Relaxed surfaces of NTiFe3Co2 (P4/mmm)

Miller indices refer to the conventional cell with roughly a = 2.9 Å, c = 9.2 Å. A slab's termination, or an adsorbate's site, needn't be the most stable one. Unless it was free, the lattice is the bulk crystal's, which may come from another functional.

A (001) slab (4 Co, 6 Fe, 2 N and 2 Ti atoms, net moment 24.8 μB), relaxed in r2SCAN with the first 6 atoms held:
14
Lattice="2.9173 0 0 0 2.9173 0 0 0 31.3119" pbc="T T F"
Fe 0 0 12.728
N 0 0 14.68
Ti 1.459 1.459 14.68
Fe 0 0 16.632
Co 1.459 1.459 17.928
Fe 0 0 19.321
Fe 0 0 7.374
Co 1.459 1.459 8.633
Fe 0 0 10.048
Co 1.459 1.459 11.43
Co 1.459 1.459 20.704
Fe 0 0 22.009
Ti 1.459 1.459 23.775
N 0 0 24.034
